Relaxed structures from a DFT study of a vacancy of Hf next to a vacancy of O in HfSiO4 (I41/amd)

They can include metastable forms and reference structures, such as a clean host or a free molecule. Learned potentials proposed many of the starting structures, and made any amorphous part.

A periodic cell (Hf29O119Si30), relaxed in HSE06:
178
Lattice="9.8859 3.2953 8.9375 3.2953 -9.8859 -8.9375 -3.2953 9.8859 -8.9375" pbc="T T T"
Hf -0.005 0.015 -17.857
O 0.007 1.211 -15.969
Si 0.001 0.008 -14.885
O 1.211 -3.268 -14.482
O 1.215 0.034 -13.816
Hf 3.278 -0.01 -13.394
Si -0.001 3.306 -13.383
O 3.296 -2.083 -12.993
O 3.349 2.062 -12.992
O -0.002 2.097 -12.311
O -0.001 4.517 -12.317
Si 3.308 -3.309 -11.929
Si 3.328 3.286 -11.929
O 2.082 0.006 -11.498
O 4.511 -0.007 -11.475
O -2.088 6.608 -11.507
O 4.525 -3.324 -10.86
O 4.561 3.298 -10.872
O 2.123 -3.265 -10.823
O 2.119 3.28 -10.847
Si 3.289 0.003 -10.417
Hf 0.013 3.311 -10.435
Si 3.105 -6.499 -10.299
Hf 6.582 3.196 -10.342
O 6.591 -1.255 -9.994
O 6.596 1.145 -10.021
O -0.001 1.212 -10.009
O -0.027 5.383 -9.997
O 3.201 -7.784 -9.327
O 3.299 -1.203 -9.339
O 3.286 1.216 -9.345
O 3.304 5.363 -9.321
O 3.364 -5.344 -9.22
Hf 3.304 -3.268 -8.902
Si 6.591 -0.044 -8.914
Hf 3.303 3.289 -8.941
Si 0.002 6.603 -8.936
O 1.237 3.308 -8.568
O 1.215 -3.293 -8.522
O 5.385 -3.296 -8.541
O 5.368 3.151 -8.488
O 7.808 3.183 -8.486
O 1.204 -0.037 -7.871
O 5.37 0.005 -7.86
O 7.808 -0.012 -7.858
O 1.233 6.624 -7.875
O 5.369 -6.651 -7.844
O -1.2 6.605 -7.848
Si 0.03 3.303 -7.495
Hf 3.31 6.585 -7.484
Hf 3.304 -6.582 -7.386
Si 6.587 -3.306 -7.442
Hf 3.292 0.005 -7.442
Si 6.585 3.241 -7.421
O 3.304 -4.499 -6.978
O 3.315 -2.073 -7.023
O 3.259 2.09 -7.023
O 9.903 2.093 -7.022
O 3.321 4.519 -7.021
O 6.519 -4.546 -6.417
O 6.55 -2.065 -6.419
O 0.082 2.075 -6.442
O 0.079 4.527 -6.436
O 6.539 4.49 -6.389
O 0.008 8.685 -6.382
O 6.599 2.061 -6.324
Hf 6.576 -6.566 -5.957
Hf 6.594 -0.038 -5.953
Hf -0.01 6.607 -5.965
Hf 6.607 6.586 -5.969
Si 3.331 -3.275 -5.924
Si 3.297 3.299 -5.948
O 2.067 -0.014 -5.551
O 2.103 6.627 -5.566
O 4.512 6.619 -5.59
O 4.501 -6.615 -5.523
O 4.492 0.023 -5.541
O 8.676 0.02 -5.543
O 8.669 6.596 -5.512
O 8.566 -3.328 -5.112
O 2.082 -3.264 -4.885
O 2.092 3.307 -4.856
O 4.502 3.276 -4.862
O 8.665 3.334 -4.881
O 4.523 -3.268 -4.841
O 2.078 9.723 -4.805
O 4.523 9.724 -4.808
Hf -0.032 3.308 -4.606
Si 3.276 0.004 -4.474
Hf 6.585 3.278 -4.464
Si 3.31 6.571 -4.486
Hf 6.721 -3.313 -4.415
Si 9.886 0.02 -4.449
O 6.55 -5.406 -4.072
O 6.562 -1.212 -4.087
O -0.019 1.232 -4.085
O -0.022 5.387 -4.095
O 6.571 5.366 -4.055
O 6.602 7.793 -4.056
O 6.579 1.214 -4.047
O 3.264 -1.192 -3.382
O 3.245 1.22 -3.398
O 9.897 1.301 -3.426
O 3.307 5.342 -3.426
O 3.316 7.747 -3.365
O 9.881 -1.085 -3.311
Hf 3.312 -3.284 -2.98
Si 6.577 -0.018 -3.014
Hf 3.263 3.281 -2.982
Hf 9.877 3.319 -2.97
Si 6.591 6.581 -2.978
Hf 3.299 9.792 -2.925
O 7.729 -3.327 -2.601
O 0.805 3.315 -2.616
O 7.771 3.258 -2.553
O 5.287 -3.316 -2.48
O 5.331 3.239 -2.534
O 5.376 9.896 -2.542
O 11.45 -2.903 -1.991
O 1.154 0.018 -1.903
O 5.359 -0.02 -1.932
O 7.778 -0.008 -1.923
O 5.378 6.587 -1.903
O 7.805 6.593 -1.906
Hf 9.929 0.007 -1.596
Si 6.582 -3.344 -1.52
Hf 3.248 -0.007 -1.503
Si 6.564 3.243 -1.477
Hf 3.294 6.553 -1.478
Si 6.598 9.915 -1.482
O 10.508 -2.276 -1.09
O 3.264 -2.057 -1.057
O 3.212 2.079 -1.106
O 9.876 2.076 -1.098
O 3.207 4.472 -1.106
O 9.855 -4.768 -0.953
O 6.575 4.509 -0.454
O 6.572 -2.117 -0.425
O 6.599 8.698 -0.413
O 6.593 11.127 -0.41
O 6.587 2.06 -0.334
Hf 6.591 -0.089 -0.14
Si 9.976 -3.503 -0.027
Si 3.254 3.274 -0.007
Si 9.882 3.28 -0.013
Hf 6.599 6.647 0.003
O 8.67 -0.075 0.362
O 2.094 0.024 0.414
O 4.539 0.053 0.409
O 4.509 6.557 0.411
O 8.695 6.594 0.386
O 8.714 -3.202 0.956
O 4.507 3.302 1.021
O 11.115 -3.437 1.139
O 8.656 3.291 1.053
Hf 6.579 3.488 1.412
Si 3.319 0.019 1.485
Si 9.873 -0.022 1.465
Hf 6.598 9.887 1.516
O 6.599 -1.055 1.828
O 6.649 5.443 1.837
O 6.64 7.827 1.897
O 9.806 1.194 2.549
O 9.906 -1.226 2.557
O 3.351 1.217 2.576
O 6.59 1.488 2.602
Hf 9.883 3.297 2.959
Si 6.621 6.617 3.025
Si 6.595 -0.082 3.091
O 5.349 3.445 3.387
O 7.828 3.443 3.402
O 7.927 6.573 3.94
Si 6.586 2.601 3.952
Hf 9.914 -0.011 4.479
O 9.845 2.091 4.869
O 6.581 2.066 5.453
Si 9.836 3.323 5.934
O 8.598 3.336 6.984

A periodic cell (Hf29O119Si30, charge -2), relaxed in HSE06:
178
Lattice="9.8859 3.2953 8.9375 3.2953 -9.8859 -8.9375 -3.2953 9.8859 -8.9375" pbc="T T T"
O -0.01 1.219 -15.978
Si -0.006 0.019 -14.887
O 1.216 -3.271 -14.507
O 1.22 0.053 -13.832
Hf 3.274 -0.01 -13.393
Si -0.009 3.29 -13.407
O 3.279 -2.073 -12.98
O 3.346 2.066 -12.986
O -0.006 2.087 -12.321
O -0.003 4.502 -12.331
Si 3.3 -3.298 -11.917
Si 3.325 3.292 -11.924
O 2.087 0.01 -11.5
O 4.511 0.002 -11.469
O -2.084 6.611 -11.513
O 4.56 3.323 -10.872
O 2.11 -3.279 -10.821
O 4.52 -3.305 -10.849
O 2.115 3.275 -10.84
Si 3.308 -6.592 -10.439
Si 3.288 0 -10.413
Hf 0.008 3.293 -10.425
Hf 6.588 3.312 -10.318
O 6.588 -1.22 -9.992
O 0.005 1.205 -10.001
O 6.589 1.2 -10.022
O -0.028 5.377 -10.004
O 3.301 -7.804 -9.337
O 3.286 -5.385 -9.331
O 3.301 -1.209 -9.339
O 3.286 1.217 -9.345
O 3.28 5.359 -9.322
Hf 3.302 -9.862 -8.918
Hf 3.271 -3.304 -8.928
Si 6.588 0.002 -8.925
Hf 3.281 3.294 -8.925
Si 0.002 6.599 -8.941
O 5.372 -3.307 -8.549
O 1.212 -3.228 -8.483
O 5.366 3.215 -8.484
O 7.804 3.225 -8.486
O 1.215 3.304 -8.548
O 5.379 -6.622 -7.873
O 1.209 -0.046 -7.872
O 5.37 0.031 -7.866
O 7.807 0.017 -7.871
O 5.367 6.53 -7.853
O -1.206 6.607 -7.863
O 1.227 6.623 -7.877
Hf 3.267 -6.586 -7.467
Si 6.574 -3.295 -7.451
Hf 3.31 6.575 -7.453
Hf 3.291 -0.008 -7.443
Si 0.01 3.302 -7.447
Si 6.585 3.267 -7.415
O 3.306 -4.51 -7.024
O 3.33 -2.083 -7.024
O 3.257 2.084 -7.027
O 9.899 2.103 -7.024
O 3.281 4.51 -7.016
O 6.519 -4.536 -6.422
O 6.532 -2.052 -6.431
O 0.07 2.055 -6.43
O 0.061 4.545 -6.424
O 6.574 4.491 -6.362
O 0.012 8.681 -6.374
O 6.594 2.067 -6.339
Hf 6.564 -6.561 -5.965
Hf 0.013 0.029 -5.967
Hf 6.601 -0.029 -5.962
Hf -0.005 6.578 -5.963
Hf 6.592 6.591 -6
Si 3.333 -3.297 -5.946
Si 3.258 3.29 -5.938
O 4.492 -6.62 -5.551
O 2.087 -0.028 -5.553
O 8.68 0.017 -5.566
O 2.1 6.639 -5.551
O 4.505 0.014 -5.544
O 4.505 6.633 -5.547
O 8.661 6.592 -5.542
O 8.551 -3.316 -5.127
O 2.088 -3.297 -4.9
O 4.522 -3.296 -4.855
O 2.065 3.296 -4.853
O 4.502 3.282 -4.892
O 8.659 3.34 -4.887
O 2.074 9.743 -4.796
O 4.518 9.74 -4.802
Si 3.293 -0.007 -4.472
Si 9.893 0.027 -4.467
Hf 6.582 3.287 -4.461
Si 3.3 6.591 -4.461
Hf 6.712 -3.315 -4.42
Hf -0.123 3.298 -4.407
O 6.525 -5.406 -4.075
O 6.572 -1.213 -4.088
O 0.056 1.197 -4.073
O 6.59 1.21 -4.055
O 0.029 5.402 -4.077
O 6.608 7.803 -4.061
O 6.573 5.37 -4.048
O 9.89 1.321 -3.488
O 3.272 -1.212 -3.392
O 9.904 -1.104 -3.364
O 3.285 1.198 -3.39
O 3.319 5.368 -3.404
O 3.296 7.775 -3.35
Hf 3.31 -3.3 -2.988
Si 6.584 -0.019 -3.013
Hf 3.279 3.285 -2.988
Hf 9.88 3.287 -2.965
Si 6.594 6.592 -2.986
Hf 3.297 9.83 -2.914
O 7.704 -3.362 -2.617
O 12.069 -3.316 -2.61
O 5.376 3.24 -2.557
O 5.276 -3.294 -2.471
O 1.315 3.306 -2.467
O 7.793 3.257 -2.55
O 5.375 9.901 -2.539
O 1.176 -0.001 -1.892
O 5.367 -0.034 -1.933
O 7.776 -0.002 -1.916
O 5.383 6.614 -1.906
O 7.808 6.596 -1.909
Hf 9.906 -0.132 -1.574
Si 6.578 -3.342 -1.513
Hf 3.271 -0.001 -1.499
Si 6.581 3.245 -1.481
Hf 3.292 6.561 -1.472
Si 6.602 9.922 -1.489
O 3.265 -2.061 -1.061
O 3.328 2.06 -1.066
O 9.881 2.062 -1.108
O 3.339 4.499 -1.067
O 9.875 -4.65 -0.973
O 9.841 -1.955 -0.828
O 6.585 4.512 -0.462
O 6.605 -2.121 -0.41
O 6.608 8.705 -0.426
O 6.597 11.131 -0.415
O 6.569 2.069 -0.335
Si 9.87 -3.332 -0.059
Hf 6.608 -0.085 -0.121
Si 3.3 3.28 -0.003
Si 9.887 3.254 -0.02
Hf 6.594 6.651 -0.01
O 2.105 0.019 0.421
O 4.552 0.032 0.422
O 4.499 6.594 0.407
O 8.684 6.593 0.402
O 8.576 0.117 0.489
O 11.08 -3.35 1.078
O 4.52 3.295 1.068
O 8.661 3.284 1.051
Hf 6.593 3.485 1.409
Si 3.328 0.011 1.492
Si 9.853 0.025 1.479
Hf 6.6 9.894 1.504
O 6.594 5.443 1.809
O 6.576 -1.066 1.851
O 6.593 7.836 1.862
O 9.867 -1.208 2.545
O 3.353 1.218 2.575
O 9.843 1.214 2.601
O 6.582 1.5 2.61
Si 6.592 6.625 2.986
Si 6.59 -0.073 3.097
O 5.343 3.46 3.411
O 7.83 3.454 3.403
O 7.929 6.572 3.812
Si 6.584 2.618 3.957
Hf 9.913 -0.005 4.468
O 9.84 2.075 4.897
O 6.59 2.087 5.456
Si 9.852 3.306 5.954
O 8.615 3.336 7.005

A periodic cell (Hf29O119Si30, charge -3, net moment 1 μB), relaxed in HSE06:
178
Lattice="9.8859 3.2953 8.9375 3.2953 -9.8859 -8.9375 -3.2953 9.8859 -8.9375" pbc="T T T"
O 0.061 1.332 -15.742
Si 0.017 -0.001 -14.901
O 1.25 -3.366 -14.432
O 1.221 0 -13.762
Hf 3.276 0.002 -13.383
Si 0.009 3.303 -13.413
O 3.302 -2.081 -12.992
O 3.325 2.088 -12.976
O 0.013 2.092 -12.325
O -0.003 4.507 -12.311
Si 3.304 -3.29 -11.914
Si 3.342 3.303 -11.897
O 2.082 -0.001 -11.479
O 4.505 -0.016 -11.496
O -2.081 6.572 -11.528
O 2.081 -3.257 -10.852
O 2.094 3.305 -10.854
O 4.523 -3.256 -10.849
O 4.531 3.299 -10.806
Si 3.299 -6.573 -10.418
Si 3.3 -0.003 -10.416
Hf 0.009 3.294 -10.433
Hf 6.735 3.3 -10.358
O 6.607 -1.225 -10.011
O 0.004 1.214 -10.006
O 6.575 1.19 -10.035
O 0.004 5.39 -10.014
O 3.291 -5.274 -9.446
O 3.287 5.392 -9.35
O 3.314 -7.699 -9.31
O 3.298 -1.21 -9.339
O 3.289 1.211 -9.346
Hf 3.293 -3.306 -8.928
Si 6.596 -0.001 -8.946
Hf 3.309 3.298 -8.947
Si -0.001 6.604 -8.939
O 7.7 3.297 -8.558
O 1.197 -3.28 -8.524
O 5.384 -3.297 -8.525
O 1.211 3.295 -8.532
O 5.272 3.301 -8.421
O 1.211 -0.007 -7.858
O 5.374 0.004 -7.881
O 7.787 -0.017 -7.852
O 1.223 6.609 -7.874
O 5.404 -6.568 -7.842
O -1.187 6.564 -7.843
Hf 3.296 -6.715 -7.513
Hf 3.301 -0.004 -7.452
Si 6.572 3.3 -7.454
Si 6.593 -3.295 -7.449
Si 0.007 3.291 -7.449
Hf 3.292 6.587 -7.446
O 3.294 -4.526 -7.064
O 3.303 -2.091 -7.021
O 3.26 2.074 -7.02
O 3.25 4.52 -7.021
O 9.941 1.963 -6.806
O 6.614 -4.502 -6.368
O 6.576 -2.084 -6.375
O 0.001 2.074 -6.378
O 6.586 2.089 -6.35
O 0.025 4.498 -6.369
O 6.586 4.509 -6.351
O -0.007 8.668 -6.36
Si 3.302 -3.334 -5.975
Hf 6.621 0.011 -5.97
Si 3.29 3.296 -5.962
Hf 6.612 6.588 -5.953
Hf 6.583 -6.579 -5.948
Hf 0.007 -0.002 -5.92
Hf -0.017 6.575 -5.95
O 2.108 -0.01 -5.554
O 4.532 0.001 -5.579
O 4.552 -6.519 -5.49
O 8.653 -0.05 -5.507
O 2.082 6.602 -5.544
O 4.506 6.595 -5.548
O 8.654 6.636 -5.503
O 2.091 -3.314 -4.894
O 4.514 -3.334 -4.892
O 8.672 -3.251 -4.895
O 2.086 3.29 -4.876
O 4.506 3.312 -4.89
O 2.069 9.864 -4.887
O 8.68 3.298 -4.849
Hf 6.597 -3.292 -4.471
Si 3.332 -0.006 -4.499
Si 9.891 -0.014 -4.475
Hf 0 3.274 -4.454
Hf 6.611 3.298 -4.481
Si 3.296 6.598 -4.471
O 6.576 -1.216 -4.051
O 0.06 1.205 -4.067
O 6.587 5.374 -4.054
O 6.639 -5.367 -4.039
O 6.595 1.214 -4.047
O 0.029 5.376 -4.041
O 6.575 7.802 -4.045
O 9.831 -5.339 -3.44
O 3.378 -1.229 -3.438
O 9.886 -1.212 -3.371
O 3.376 1.217 -3.436
O 9.881 1.203 -3.392
O 3.288 5.379 -3.4
O 3.307 7.806 -3.395
Hf 3.282 -3.309 -2.991
Hf 9.894 -3.305 -2.981
Si 6.601 -0.001 -2.983
Hf 3.285 3.297 -2.991
Hf 9.883 3.295 -2.995
Si 6.592 6.583 -2.977
Hf 3.302 9.909 -2.983
Si 0.045 -0.003 -2.926
O 5.37 -3.295 -2.564
O 7.796 -3.27 -2.567
O 11.976 -3.293 -2.586
O 1.215 3.304 -2.582
O 5.369 3.294 -2.559
O 7.799 3.297 -2.553
O 5.385 9.888 -2.593
O 1.36 -0.003 -2.018
O 5.393 0.001 -1.903
O 7.806 -0.002 -1.899
O 5.37 6.544 -1.915
O 7.814 6.554 -1.914
Hf 3.281 -0.003 -1.586
Si 6.586 -3.287 -1.493
Hf 9.893 0.001 -1.498
Si 6.583 3.295 -1.487
Hf 3.299 6.59 -1.491
Si 6.594 9.865 -1.487
O 9.862 -4.479 -1.091
O 3.267 -2.063 -1.072
O 9.89 -2.066 -1.061
O 3.267 2.059 -1.072
O 9.876 2.082 -1.071
O 3.291 4.493 -1.084
O 6.583 8.567 -0.514
O 6.581 -2.071 -0.42
O 6.583 2.075 -0.418
O 6.589 4.498 -0.403
O 6.618 10.991 -0.379
Si 9.882 -3.29 0.003
Hf 6.574 0.004 -0.004
Si 3.292 3.281 -0.003
Si 9.883 3.294 0.006
Hf 6.595 6.599 0.006
O 4.419 0 0.387
O 8.652 0.004 0.42
O 4.506 6.576 0.411
O 8.681 6.586 0.414
O 8.658 -3.291 1.069
O 11.075 -3.276 1.094
O 4.519 3.284 1.057
O 8.667 3.292 1.078
Hf 6.595 10.009 1.422
Si 3.246 0.001 1.507
Si 9.872 0.003 1.49
Hf 6.589 3.309 1.502
O 6.564 -1.206 1.89
O 6.558 1.209 1.894
O 6.59 5.387 1.918
O 6.594 7.821 1.871
O 9.87 -1.207 2.566
O 3.297 1.218 2.584
O 9.879 1.217 2.562
Si 6.572 0.001 2.977
Si 6.592 6.632 2.965
O 5.383 3.301 3.372
O 7.803 3.291 3.402
O 7.797 0.004 4.034
O 7.806 6.612 4.041
Hf 9.886 0.016 4.476
Si 6.581 3.301 4.479
O 9.948 2.085 4.871
O 6.53 2.055 5.499
O 8.564 3.295 6.795

A periodic cell (Hf29O119Si30), relaxed in DD-r2SCAN (26.9% exact exchange):
178
Lattice="9.8282 3.2761 8.9057 3.2761 -9.8282 -8.9057 -3.2761 9.8282 -8.9057" pbc="T T T"
Hf -0.002 0.013 -17.795
O 0.007 1.204 -15.91
Si 0.001 0.006 -14.834
O 1.209 -3.254 -14.429
O 1.211 0.032 -13.772
Hf 3.261 -0.012 -13.348
Si 0.001 3.283 -13.336
O 3.28 -2.072 -12.944
O 3.333 2.048 -12.943
O 0 2.079 -12.272
O 0.001 4.49 -12.279
Si 3.291 -3.29 -11.887
Si 3.309 3.267 -11.888
O 2.07 0.003 -11.455
O -2.07 6.569 -11.464
O 4.489 -0.008 -11.432
O 4.504 -3.305 -10.827
O 2.113 -3.248 -10.788
O 2.106 3.259 -10.813
O 4.536 3.28 -10.84
Si 3.272 0.002 -10.383
Hf 0.015 3.288 -10.399
Si 3.106 -6.461 -10.267
Hf 6.546 3.177 -10.312
O 6.556 -1.249 -9.957
O 6.561 1.139 -9.985
O 0.001 1.201 -9.971
O -0.022 5.349 -9.96
O 3.19 -7.741 -9.304
O 3.283 -1.198 -9.311
O 3.27 1.21 -9.318
O 3.292 5.331 -9.294
O 3.355 -5.313 -9.193
Hf 3.288 -3.249 -8.872
Si 6.556 -0.044 -8.884
Hf 3.287 3.27 -8.912
Si 0.006 6.563 -8.906
O 1.213 -3.278 -8.489
O 5.355 -3.276 -8.508
O 5.338 3.134 -8.459
O 7.767 3.166 -8.455
O 1.233 3.287 -8.534
O 1.231 6.584 -7.852
O 5.34 -6.616 -7.818
O 1.202 -0.04 -7.849
O 5.34 0.006 -7.838
O 7.768 -0.012 -7.836
O -1.191 6.565 -7.827
Si 0.032 3.282 -7.469
Hf 3.295 6.55 -7.461
Hf 3.288 -6.545 -7.361
Si 6.551 -3.287 -7.415
Hf 3.276 0.005 -7.417
Si 6.549 3.222 -7.398
O 3.288 -4.476 -6.95
O 3.299 -2.06 -6.996
O 3.243 2.077 -6.998
O 9.848 2.078 -6.995
O 3.307 4.495 -6.995
O 6.481 -4.522 -6.399
O 6.513 -2.052 -6.4
O 0.083 2.06 -6.422
O 0.08 4.5 -6.417
O 6.501 4.467 -6.375
O 0.011 8.632 -6.365
O 6.562 2.048 -6.308
Hf 0.002 0.002 -5.959
Hf 6.572 6.547 -5.951
Hf 6.539 -6.528 -5.935
Si 3.316 -3.256 -5.905
Hf 6.558 -0.037 -5.933
Si 3.281 3.28 -5.93
Hf -0.007 6.566 -5.945
O 4.49 6.582 -5.569
O 4.478 -6.581 -5.501
O 2.057 -0.015 -5.529
O 4.47 0.024 -5.519
O 8.627 0.016 -5.522
O 2.092 6.589 -5.543
O 8.619 6.555 -5.49
O 8.516 -3.309 -5.102
O 2.074 -3.245 -4.872
O 8.613 3.312 -4.869
O 4.503 -3.25 -4.828
O 2.079 3.288 -4.849
O 4.477 3.256 -4.85
O 2.068 9.667 -4.794
O 4.501 9.669 -4.798
Hf -0.027 3.288 -4.588
Si 3.26 0.003 -4.459
Si 3.294 6.532 -4.472
Hf 6.68 -3.293 -4.399
Si 9.831 0.01 -4.435
Hf 6.545 3.258 -4.449
O 6.508 -5.373 -4.056
O 6.523 -1.206 -4.069
O -0.011 1.229 -4.064
O -0.018 5.35 -4.075
O 6.544 1.208 -4.031
O 6.534 5.332 -4.038
O 6.566 7.748 -4.039
O 3.25 -1.188 -3.375
O 3.227 1.213 -3.39
O 9.842 1.286 -3.419
O 3.29 5.309 -3.419
O 3.301 7.703 -3.358
O 9.828 -1.092 -3.307
Hf 3.297 -3.267 -2.971
Si 6.541 -0.018 -3.004
Hf 3.231 3.262 -2.97
Hf 9.819 3.293 -2.96
Si 6.555 6.542 -2.969
Hf 3.283 9.735 -2.916
O 7.695 -3.304 -2.59
O 0.833 3.298 -2.602
O 5.265 -3.299 -2.473
O 5.296 3.22 -2.521
O 7.727 3.238 -2.541
O 5.347 9.838 -2.532
O 11.404 -2.881 -1.991
O 1.154 0.015 -1.901
O 5.329 -0.017 -1.93
O 7.737 -0.008 -1.921
O 5.347 6.547 -1.901
O 7.765 6.552 -1.905
Hf 9.873 -0.007 -1.592
Si 6.553 -3.324 -1.516
Hf 3.234 -0.007 -1.499
Si 6.524 3.225 -1.474
Hf 3.279 6.514 -1.473
Si 6.564 9.855 -1.478
O 10.463 -2.259 -1.094
O 3.252 -2.046 -1.052
O 3.194 2.064 -1.097
O 9.82 2.055 -1.091
O 3.189 4.447 -1.096
O 9.805 -4.735 -0.952
O 6.538 4.484 -0.456
O 6.534 -2.103 -0.43
O 6.564 8.645 -0.418
O 6.558 11.063 -0.415
O 6.551 2.046 -0.338
Hf 6.556 -0.086 -0.139
Si 9.924 -3.475 -0.034
Si 3.238 3.253 -0.006
Si 9.827 3.255 -0.015
Hf 6.564 6.605 0.002
O 8.621 -0.079 0.364
O 2.084 0.022 0.416
O 4.518 0.054 0.412
O 4.488 6.517 0.414
O 8.645 6.553 0.387
O 8.667 -3.174 0.941
O 4.485 3.28 1.015
O 8.607 3.267 1.045
O 11.056 -3.413 1.126
Hf 6.544 3.463 1.406
Si 3.302 0.018 1.48
Si 9.819 -0.024 1.459
Hf 6.562 9.828 1.509
O 6.563 -1.054 1.822
O 6.615 5.408 1.833
O 6.605 7.781 1.891
O 9.852 -1.221 2.545
O 9.75 1.188 2.534
O 3.335 1.21 2.564
O 6.554 1.482 2.592
Si 6.585 6.576 3.012
Si 6.559 -0.083 3.076
O 5.319 3.427 3.379
O 7.788 3.424 3.395
Si 6.551 2.59 3.94
O 7.882 6.533 3.923
Hf 9.86 -0.012 4.461
O 9.791 2.078 4.853
O 6.546 2.054 5.431
Si 9.784 3.302 5.912
O 8.552 3.314 6.953

A periodic cell (Hf29O119Si30, charge -2), relaxed in DD-r2SCAN (26.9% exact exchange):
178
Lattice="9.8282 3.2761 8.9057 3.2761 -9.8282 -8.9057 -3.2761 9.8282 -8.9057" pbc="T T T"
O -0.012 1.21 -15.917
O 1.21 -3.257 -14.451
O 1.213 0.05 -13.786
Si -0.01 3.268 -13.359
Hf 3.254 -0.012 -13.346
O 3.26 -2.061 -12.93
O 3.326 2.05 -12.937
O -0.008 2.07 -12.281
O -0.003 4.474 -12.291
Si 3.281 -3.28 -11.874
Si 3.302 3.271 -11.883
O 2.072 0.007 -11.455
O -2.069 6.571 -11.469
O 4.486 0.001 -11.426
O 2.096 -3.26 -10.786
O 4.495 -3.287 -10.815
O 2.099 3.253 -10.805
O 4.532 3.302 -10.838
Si 3.28 -6.555 -10.402
Si 3.268 -0.002 -10.377
Hf 0.008 3.27 -10.387
Hf 6.549 3.288 -10.289
O 6.55 -1.217 -9.953
O 0.003 1.195 -9.962
O 6.551 1.191 -9.985
O -0.026 5.342 -9.965
O 3.278 -7.762 -9.308
O 3.264 -5.353 -9.302
O 3.282 -1.206 -9.31
O 3.266 1.21 -9.316
O 3.263 5.325 -9.294
Hf 3.281 -9.807 -8.887
Hf 3.252 -3.286 -8.897
Si 6.549 0 -8.894
Hf 3.262 3.273 -8.894
Si 0.003 6.558 -8.909
O 5.338 -3.289 -8.515
O 5.333 3.193 -8.453
O 7.76 3.203 -8.455
O 1.209 3.283 -8.514
O 1.205 -3.209 -8.45
O 1.222 6.584 -7.853
O 5.344 -6.586 -7.849
O 1.204 -0.049 -7.849
O 5.337 0.029 -7.842
O 7.763 0.015 -7.847
O 5.334 6.489 -7.828
O -1.201 6.567 -7.84
Hf 3.247 -6.55 -7.441
Si 6.534 -3.278 -7.424
Hf 3.272 -0.009 -7.416
Si 6.546 3.246 -7.391
Si 0.01 3.28 -7.42
Hf 3.291 6.538 -7.427
O 3.287 -4.487 -6.995
O 3.313 -2.071 -6.995
O 3.236 2.069 -6.998
O 9.841 2.086 -6.996
O 3.26 4.484 -6.986
O 6.478 -4.512 -6.403
O 6.491 -2.041 -6.411
O 0.071 2.04 -6.411
O 0.063 4.518 -6.404
O 0.011 8.627 -6.355
O 6.555 2.051 -6.322
O 6.535 4.464 -6.344
Hf 6.552 6.55 -5.979
Hf 6.523 -6.525 -5.943
Si 3.315 -3.279 -5.925
Hf 0.014 0.027 -5.944
Hf 6.563 -0.029 -5.94
Si 3.236 3.27 -5.917
Si 9.821 3.292 -5.929
Hf -0.005 6.538 -5.941
O 4.465 -6.586 -5.527
O 2.074 -0.031 -5.53
O 4.48 0.014 -5.52
O 8.627 0.012 -5.542
O 2.085 6.601 -5.527
O 4.48 6.594 -5.523
O 8.607 6.55 -5.518
O 8.498 -3.297 -5.114
O 2.076 -3.28 -4.887
O 4.475 3.261 -4.878
O 8.607 3.317 -4.873
O 4.499 -3.279 -4.841
O 2.049 3.275 -4.839
O 2.061 9.687 -4.784
O 4.493 9.683 -4.79
Si 3.274 -0.009 -4.456
Si 9.835 0.017 -4.451
Hf 6.669 -3.296 -4.402
Hf -0.119 3.277 -4.39
Hf 6.542 3.266 -4.447
Si 3.28 6.551 -4.445
O 6.479 -5.375 -4.058
O 6.531 -1.208 -4.069
O 0.063 1.189 -4.056
O 0.032 5.368 -4.059
O 6.551 1.203 -4.037
O 6.533 5.335 -4.03
O 6.569 7.757 -4.042
O 9.833 1.305 -3.479
O 3.254 -1.209 -3.384
O 9.845 -1.108 -3.354
O 3.265 1.191 -3.382
O 3.299 5.333 -3.395
O 3.277 7.73 -3.341
Hf 3.292 -3.283 -2.978
Si 6.545 -0.019 -3.002
Hf 3.258 3.264 -2.977
Hf 9.821 3.264 -2.955
Si 6.554 6.551 -2.975
Hf 3.277 9.771 -2.904
O 7.666 -3.344 -2.606
O 11.99 -3.299 -2.599
O 5.251 -3.276 -2.46
O 5.341 3.219 -2.545
O 7.748 3.236 -2.537
O 1.301 3.286 -2.456
O 5.343 9.841 -2.527
O 1.171 -0.004 -1.889
O 5.333 -0.033 -1.93
O 7.731 0.001 -1.912
O 5.349 6.573 -1.903
O 7.763 6.555 -1.907
Hf 9.847 -0.13 -1.571
Si 6.548 -3.324 -1.508
Hf 3.251 -0.003 -1.494
Si 6.541 3.225 -1.477
Hf 3.273 6.521 -1.467
Si 6.564 9.861 -1.485
O 3.248 -2.05 -1.054
O 3.307 2.045 -1.059
O 9.822 2.044 -1.101
O 3.318 4.472 -1.059
O 9.817 -4.625 -0.967
O 9.78 -1.942 -0.818
O 6.545 4.485 -0.463
O 6.57 -2.109 -0.413
O 6.569 8.65 -0.429
O 6.559 11.065 -0.418
O 6.528 2.055 -0.338
Si 9.812 -3.314 -0.059
Hf 6.568 -0.084 -0.12
Si 9.828 3.231 -0.02
Si 3.279 3.258 -0.003
Hf 6.555 6.609 -0.009
O 2.09 0.017 0.424
O 4.526 0.032 0.426
O 4.474 6.553 0.41
O 8.631 6.552 0.405
O 8.524 0.119 0.492
O 8.609 3.259 1.044
O 11.016 -3.333 1.071
O 4.493 3.272 1.062
Hf 6.553 3.46 1.404
Si 3.307 0.009 1.487
Si 9.796 0.024 1.474
Hf 6.561 9.833 1.497
O 6.538 -1.065 1.847
O 6.555 5.407 1.805
O 6.554 7.789 1.857
O 9.809 -1.204 2.531
O 3.333 1.21 2.562
O 9.786 1.207 2.589
O 6.543 1.492 2.602
Si 6.553 6.584 2.975
Si 6.552 -0.074 3.083
O 5.309 3.441 3.404
O 7.786 3.435 3.397
O 7.884 6.532 3.793
Si 6.545 2.607 3.946
Hf 9.856 -0.008 4.451
O 9.782 2.059 4.883
O 6.551 2.075 5.436
Si 9.796 3.285 5.932
O 8.565 3.314 6.974
